Crystal record: Cd2BO3F (R-3c)

This crystal was derived from Zn2BO3F (R-3c; itself a constructed crystal) by replacing Zn by Cd.

How was it computed?
We optimised the atoms and lattice with plane-wave HSE06 in our DFT code, keeping the symmetry. We then ran G0W0@r2SCAN (VASP) on the result. For comparison we relaxed it with r2SCAN (our DFT code).

Computing times, on virtual CPUs of a shared AMD EPYC server
Method | k-points | One run
HSE06 (our DFT code) | 6×6×6 | 74 s on 12 CPUs
r2SCAN (our DFT code) | 6×6×6 | 76 s on 1 CPU
B3LYP (our DFT code) | 3×3×3 | 54 s on 2 CPUs
G0W0@r2SCAN (VASP) | 3×3×3 | not given
evGW0@r2SCAN (VASP) | 2×2×2 | not given
One run is the wall time to compute the 14-atom cell from scratch, at fixed geometry with those k-points, plus any analysis of its bands, orbitals and charges, which differs between methods. Semilocal runs correct the energies, forces and stresses of B3LYP (our DFT code) for a coarse k-mesh, and a single run's time leaves them out.

The G0W0@r2SCAN gap is rough, as its basis and k-mesh aren't fully converged.

Where are the atoms?
The crystal is trigonal, R-3c (No. 167, hexagonal axes), with a = 5.312 Å, c = 35.538 Å. Its sites are B 6a (0, 0, 1/4); O 18e (0, 0.2585, 1/4); F 6b (0, 0, 0); Cd 12c (0, 0, 0.0599). Cd has 1 F at 2.13 and 3 O at 2.17 Å; B has 3 O at 1.37 Å.

What does the calculation predict?
Band gap (eV): HSE06 gives 3.76, G0W0@r2SCAN gives 4.50, r2SCAN gives 2.64
Formation energy (eV/atom): HSE06 gives −1.864, r2SCAN gives −1.921
Volume per atom (Å³): HSE06 gives 20.68, r2SCAN gives 20.65
Harmonic-mean electron mass (m_e): HSE06 gives 0.538, r2SCAN gives 0.521
Harmonic-mean hole mass (m_e): HSE06 gives 2.00, r2SCAN gives 2.07

In HSE06 the gap is indirect. The self-consistent evGW0@r2SCAN in the program VASP gives a band gap of 4.91 eV. mBJ in the program VASP has no result, as it failed a test of convergence.

What is known of its stability?
At 0 K, PBEsol in our DFT code finds no imaginary vibration at the zone centre, though the machine-learned potential PET-OMat-S+D3(BJ) finds a vibration that is very soft or unstable.